Relaxed surfaces of La5PTe4 (I4/mmm)

Miller indices refer to the conventional cell with roughly a = 4.5 Å, c = 32.0 Å. A slab's termination, or an adsorbate's site, needn't be the most stable one. Unless it was free, the lattice is the bulk crystal's, which may come from another functional.

A (001) slab (5 La, 1 P and 4 Te atoms), relaxed in r2SCAN+rVV10 with the first 2 atoms held:
10
Lattice="4.5017 0 0 0 4.5017 0 0 0 28.6687" pbc="T T F"
La 2.251 2.251 13.954
Te 0 0 14.301
Te 0 0 7.711
La 2.251 2.251 8.256
La 0 0 11.036
P 2.251 2.251 11.072
Te 2.251 2.251 17.264
La 0 0 17.681
La 2.251 2.251 20.431
Te 0 0 20.997

A (110) slab (20 La, 4 P and 16 Te atoms), relaxed in r2SCAN+rVV10:
40
Lattice="6.3663 0 0 -3.1832 16.0346 0 0 0 25.1895" pbc="T T F"
Te 3.183 6.287 7.497
Te 0 9.748 7.497
Te 0 3.201 7.607
Te 3.183 12.834 7.607
La 3.183 2.883 7.953
La 0 6.52 8.011
La 3.183 9.515 8.011
La 0 13.152 7.953
P 3.183 0 8.051
La 0 0 8.23
La 3.183 6.562 10.813
La 0 9.473 10.813
La 0 2.931 10.964
Te 3.183 3.263 11.035
Te 0 12.771 11.035
La 3.183 13.104 10.964
P 0 0 11.083
La 3.183 0 11.104
Te 0 6.247 11.133
Te 3.183 9.788 11.133
La 0 0 14.085
P 3.183 0 14.106
Te 3.183 6.247 14.057
Te 0 9.788 14.057
La 3.183 2.931 14.226
Te 0 3.263 14.154
Te 3.183 12.771 14.154
La 0 13.104 14.226
La 0 6.562 14.377
La 3.183 9.473 14.377
La 3.183 0 16.959
P 0 0 17.138
La 0 2.883 17.237
La 3.183 6.52 17.178
La 0 9.515 17.178
La 3.183 13.152 17.237
Te 3.183 3.201 17.582
Te 0 12.834 17.582
Te 0 6.287 17.693
Te 3.183 9.748 17.693

A (114) slab (20 La, 4 P and 16 Te atoms), relaxed in r2SCAN+rVV10 with the first 17 atoms held:
40
Lattice="6.3663 0 0 3.1832 17.2522 0 0 0 29.3233" pbc="T T F"
La 3.183 4.126 12.519
Te 6.366 4.399 12.628
La 3.183 14.068 13.042
Te 6.366 14.391 13.17
Te 3.183 7.193 13.737
La 6.366 7.515 13.865
Te 3.183 17.185 14.279
La 3.183 0.206 14.388
La 3.183 10.204 14.933
P 6.366 10.204 14.933
La 6.366 2.951 15.478
Te 3.183 3.224 15.586
La 6.366 12.893 16
Te 3.183 13.216 16.129
Te 6.366 6.018 16.696
La 3.183 6.341 16.824
Te 6.366 16.01 17.238
Te 3.183 9.744 7.74
La 6.366 10.077 8.203
P 6.366 12.579 9.333
La 3.183 12.469 9.501
Te 3.183 15.665 10.006
La 6.366 15.29 10.236
Te 6.366 8.27 10.724
La 3.183 8.795 10.927
Te 3.183 1.272 11.099
La 6.366 1.321 11.539
P 3.183 11.344 12.138
La 6.366 11.316 12.123
La 3.183 16.289 17.436
La 6.366 9.138 17.554
P 3.183 9.041 17.758
La 3.183 1.626 18.461
Te 6.366 2.188 18.595
La 3.183 11.7 18.836
Te 6.366 11.86 19.265
La 6.366 15.029 20.139
Te 3.183 14.628 20.421
La 6.366 0.418 21.106
Te 3.183 0.663 21.62

A (112) slab (20 La, 4 P and 16 Te atoms), relaxed in r2SCAN+rVV10 with the first 16 atoms held:
40
Lattice="6.3663 0 0 0 16.3475 0 0 0 27.5436" pbc="T T F"
P 0 14.488 11.573
La 3.183 14.488 11.573
La 0 0.978 12.137
Te 3.183 1.319 12.204
Te 0 4.267 12.789
La 3.183 4.556 12.847
La 0 7.453 13.422
Te 3.183 7.742 13.479
Te 0 10.69 14.064
La 3.183 11.03 14.132
La 0 13.868 14.695
P 3.183 13.868 14.695
La 3.183 0.359 15.259
Te 0 0.699 15.326
Te 3.183 3.647 15.912
La 0 3.936 15.969
Te 0 12.116 7.622
La 3.183 12.529 8.002
P 3.183 15.198 8.641
Te 0 1.995 8.848
La 0 15.119 8.821
La 3.183 1.672 9.143
Te 3.183 5.006 9.449
La 0 5.101 9.843
Te 0 8.303 10.153
La 3.183 8.062 10.437
Te 3.183 11.302 10.889
La 0 11.612 10.939
La 3.183 6.846 16.624
Te 0 7.147 16.61
La 0 10.45 17.145
Te 3.183 10.085 17.394
La 3.183 13.296 17.459
P 0 13.261 17.636
La 0 16.055 18.263
Te 3.183 16.265 18.669
La 3.183 3.18 18.935
Te 0 2.87 19.238
La 0 5.956 19.463
Te 3.183 6.263 19.901

A (113) slab (35 La, 7 P and 28 Te atoms), relaxed in r2SCAN+rVV10 with the first 30 atoms held:
70
Lattice="6.3663 0 0 3.1832 33.4609 0 0 0 28.5106" pbc="T T F"
La 3.183 13.551 12.139
P 6.366 13.551 12.139
Te 6.366 3.261 12.396
La 3.183 3.543 12.48
Te 3.183 26.721 12.739
La 6.366 27.054 12.839
La 6.366 16.324 12.965
Te 3.183 16.657 13.064
La 6.366 6.374 13.323
Te 3.183 6.656 13.407
La 3.183 29.827 13.664
P 6.366 29.827 13.664
Te 6.366 19.537 13.922
La 3.183 19.819 14.006
Te 6.366 9.537 14.265
La 3.183 9.87 14.364
La 6.366 32.6 14.49
Te 3.183 32.933 14.589
La 6.366 22.65 14.848
Te 3.183 22.932 14.932
P 3.183 12.642 15.19
La 6.366 12.642 15.19
Te 3.183 2.353 15.447
La 6.366 2.635 15.531
Te 6.366 25.813 15.79
La 3.183 26.146 15.889
La 3.183 15.415 16.015
Te 6.366 15.748 16.114
La 3.183 5.465 16.374
Te 6.366 5.747 16.458
Te 6.366 21.57 7.711
La 3.183 21.857 8.202
Te 3.183 24.942 8.604
La 6.366 24.562 8.971
Te 3.183 4.42 9.209
Te 6.366 27.802 9.496
La 6.366 4.679 9.671
La 3.183 27.992 9.909
Te 6.366 7.734 10.149
La 3.183 7.403 10.457
P 3.183 30.72 10.773
Te 3.183 20.322 10.854
Te 3.183 10.602 10.994
La 6.366 20.945 10.958
La 6.366 30.663 10.958
Te 3.183 0.4 11.351
La 6.366 10.785 11.428
La 6.366 0.014 11.542
La 3.183 23.564 11.726
Te 6.366 23.919 11.981
P 3.183 28.939 16.549
La 6.366 28.972 16.561
La 6.366 18.92 16.929
Te 3.183 18.658 17.161
La 6.366 8.938 17.276
La 3.183 31.589 17.521
Te 3.183 8.544 17.55
Te 6.366 32.13 17.674
La 3.183 21.825 17.795
La 3.183 11.762 17.867
P 6.366 11.692 18.047
Te 6.366 21.884 18.194
La 6.366 25.196 18.797
La 6.366 14.302 18.899
Te 3.183 24.842 19.066
Te 3.183 14.646 19.311
La 3.183 28.067 19.279
P 6.366 27.972 19.456
La 6.366 30.565 20.35
Te 3.183 30.942 20.785

A (114) slab (20 La, 4 P and 16 Te atoms), relaxed in r2SCAN+rVV10:
40
Lattice="6.3663 0 0 3.1832 17.2522 0 0 0 26.907" pbc="T T F"
Te 3.183 9.842 7.626
Te 6.366 2.493 8.14
La 6.366 10.146 8.089
La 3.183 2.707 8.706
P 6.366 12.592 9.306
Te 3.183 5.697 9.43
La 3.183 12.501 9.47
La 6.366 5.273 9.787
Te 3.183 15.619 10.083
La 6.366 15.244 10.335
Te 6.366 8.414 10.68
La 3.183 8.725 10.791
La 6.366 1.423 11.244
Te 3.183 1.115 11.386
P 3.183 11.379 12.064
La 6.366 11.354 12.091
La 3.183 4.182 12.415
Te 6.366 4.324 12.756
La 3.183 14.113 13.14
Te 6.366 14.364 13.304
Te 3.183 7.22 13.603
La 6.366 7.47 13.767
Te 6.366 0.007 14.151
La 3.183 0.15 14.492
La 3.183 10.23 14.816
P 6.366 10.205 14.843
Te 3.183 3.216 15.521
La 6.366 2.908 15.663
La 6.366 12.859 16.116
Te 3.183 13.169 16.227
La 3.183 6.339 16.572
Te 6.366 5.965 16.824
La 3.183 16.31 17.12
La 6.366 9.083 17.437
Te 6.366 15.886 17.477
P 3.183 8.991 17.601
La 3.183 1.624 18.201
Te 6.366 1.838 18.767
La 3.183 11.438 18.818
Te 6.366 11.741 19.281

A (116) slab (20 La, 4 P and 16 Te atoms), relaxed in r2SCAN+rVV10 with the first 16 atoms held:
40
Lattice="6.3663 0 0 0 18.6629 0 0 0 27.7764" pbc="T T F"
Te 3.183 0.266 11.752
P 0 7.261 12.213
La 3.183 7.261 12.213
Te 3.183 14.257 12.674
La 0 14.51 12.825
Te 0 2.849 13.29
La 3.183 3.147 13.467
La 0 9.747 13.693
Te 3.183 10.046 13.871
La 3.183 17.047 14.336
Te 0 17.3 14.487
La 0 5.633 14.948
P 3.183 5.633 14.948
Te 0 12.628 15.409
La 3.183 12.881 15.56
Te 3.183 1.22 16.025
Te 0 6.262 7.716
La 3.183 6.52 8.219
P 3.183 8.866 9.666
La 0 8.747 9.812
Te 0 16.049 9.818
La 3.183 16.207 10.306
Te 3.183 4.396 10.475
La 0 4.864 10.739
Te 0 11.746 10.961
La 3.183 11.346 11.086
La 0 18.626 11.743
La 0 1.541 16.081
La 3.183 8.124 16.483
Te 0 8.403 16.657
La 0 15.301 17.054
La 3.183 4.15 17.343
Te 3.183 15.787 17.268
P 0 4.014 17.501
La 0 11.309 18.158
Te 3.183 10.905 18.324
La 0 6.316 18.986
Te 3.183 6.583 19.474
La 3.183 13.752 19.534
Te 0 13.924 20.066

A (113) slab (35 La, 7 P and 28 Te atoms), relaxed in r2SCAN+rVV10 with the first 28 atoms held:
70
Lattice="6.3663 0 0 3.1832 33.4609 0 0 0 26.9852" pbc="T T F"
La 6.366 0.048 11.439
Te 3.183 0.38 11.538
La 3.183 23.559 11.798
Te 6.366 23.841 11.882
La 3.183 13.551 12.139
P 6.366 13.551 12.139
Te 6.366 3.261 12.396
La 3.183 3.543 12.48
Te 3.183 26.721 12.739
La 6.366 27.054 12.839
La 6.366 16.324 12.965
Te 3.183 16.657 13.064
La 6.366 6.374 13.323
Te 3.183 6.656 13.407
La 3.183 29.827 13.664
P 6.366 29.827 13.664
Te 6.366 19.537 13.922
La 3.183 19.819 14.006
Te 6.366 9.537 14.265
La 3.183 9.87 14.364
La 6.366 32.6 14.49
Te 3.183 32.933 14.589
La 6.366 22.65 14.848
Te 3.183 22.932 14.932
P 3.183 12.642 15.19
La 6.366 12.642 15.19
Te 3.183 2.353 15.447
La 6.366 2.635 15.531
Te 6.366 21.654 7.677
Te 6.366 11.532 7.989
La 3.183 21.897 8.135
La 3.183 11.905 8.394
Te 3.183 24.944 8.644
La 6.366 24.646 8.934
Te 3.183 4.302 9.177
P 3.183 14.496 9.279
La 6.366 14.415 9.46
Te 6.366 27.836 9.498
La 6.366 4.6 9.643
Te 6.366 17.602 9.806
La 3.183 28.017 9.926
La 3.183 17.248 10.044
Te 6.366 7.629 10.187
La 3.183 7.271 10.439
P 3.183 30.757 10.739
Te 3.183 20.452 10.864
La 6.366 20.722 10.87
La 6.366 30.673 10.957
Te 3.183 10.461 11.168
La 6.366 10.761 11.269
La 3.183 26.161 15.757
Te 6.366 25.778 15.973
La 3.183 15.421 16.072
La 3.183 5.517 16.231
Te 6.366 15.717 16.163
La 6.366 28.973 16.355
P 3.183 28.897 16.542
Te 6.366 5.588 16.707
La 6.366 18.877 16.905
Te 3.183 18.555 17.163
La 6.366 8.858 17.264
La 3.183 31.507 17.379
Te 3.183 8.534 17.522
La 3.183 21.581 17.692
Te 6.366 31.873 17.795
La 3.183 11.732 17.858
P 6.366 11.635 18.035
Te 6.366 21.863 18.118
La 6.366 14.231 18.924
Te 3.183 14.606 19.337

A (118) slab (25 La, 5 P and 20 Te atoms), relaxed in r2SCAN+rVV10 with the first 29 atoms held:
50
Lattice="6.3663 0 0 3.1832 20.4751 0 0 0 31.2205" pbc="T T F"
P 3.183 2.66 12.328
La 6.366 2.66 12.328
Te 6.366 18.618 12.806
La 3.183 18.89 13.022
La 3.183 14.054 13.246
Te 6.366 14.284 13.429
Te 6.366 9.531 13.719
La 3.183 9.761 13.902
La 3.183 4.926 14.127
Te 6.366 5.197 14.343
La 3.183 0.68 14.821
P 6.366 0.68 14.821
Te 3.183 16.638 15.298
La 6.366 16.91 15.514
La 6.366 12.074 15.739
Te 3.183 12.305 15.922
Te 3.183 7.551 16.212
La 6.366 7.782 16.395
La 6.366 2.946 16.62
Te 3.183 3.218 16.836
La 3.183 19.176 17.314
P 6.366 19.176 17.314
Te 6.366 14.659 17.791
La 3.183 14.931 18.007
La 3.183 10.095 18.232
Te 6.366 10.325 18.415
Te 6.366 5.572 18.705
La 3.183 5.802 18.888
La 3.183 0.967 19.113
Te 3.183 2.252 7.74
La 6.366 2.438 8.276
P 6.366 4.58 10.01
La 3.183 4.45 10.134
Te 0 0.003 10.237
La 3.183 0.476 10.549
Te 3.183 11.69 11.1
La 6.366 11.78 11.621
La 6.366 6.853 11.726
Te 3.183 7.272 11.69
Te 6.366 1.234 19.373
La 6.366 17.388 19.505
P 3.183 17.235 19.66
La 6.366 7.985 20.694
Te 3.183 8.506 20.948
Te 3.183 3.467 21.348
La 6.366 3.925 21.283
La 3.183 19.336 21.419
Te 6.366 19.53 21.91
La 3.183 6.145 22.915
Te 6.366 6.26 23.509

A (116) slab (20 La, 4 P and 16 Te atoms), relaxed in r2SCAN+rVV10 with the first 24 atoms held:
40
Lattice="6.3663 0 0 0 18.6629 0 0 0 30.5113" pbc="T T F"
La 3.183 1.642 12.217
Te 0 1.895 12.367
La 0 8.89 12.829
P 3.183 8.89 12.829
Te 0 15.886 13.29
La 3.183 16.138 13.44
Te 3.183 4.477 13.905
La 0 4.776 14.083
La 3.183 11.376 14.309
Te 0 11.674 14.487
La 0 0.013 14.952
Te 3.183 0.266 15.102
P 0 7.261 15.563
La 3.183 7.261 15.563
Te 3.183 14.257 16.025
La 0 14.51 16.175
Te 0 2.849 16.64
La 3.183 3.147 16.818
La 0 9.747 17.044
Te 3.183 10.046 17.221
La 3.183 17.047 17.686
Te 0 17.3 17.837
La 0 5.633 18.298
P 3.183 5.633 18.298
Te 0 0.667 7.755
La 3.183 0.831 8.311
Te 3.183 3.72 9.463
La 0 3.296 9.654
Te 3.183 17.35 10.517
La 0 17.901 10.734
Te 0 6.3 10.976
La 3.183 6.375 11.438
La 0 1.547 19.432
Te 3.183 1.077 19.596
La 3.183 8.036 19.759
Te 0 8.544 20.021
La 3.183 4.13 20.697
P 0 4.026 20.84
La 0 6.381 22.27
Te 3.183 6.627 22.775
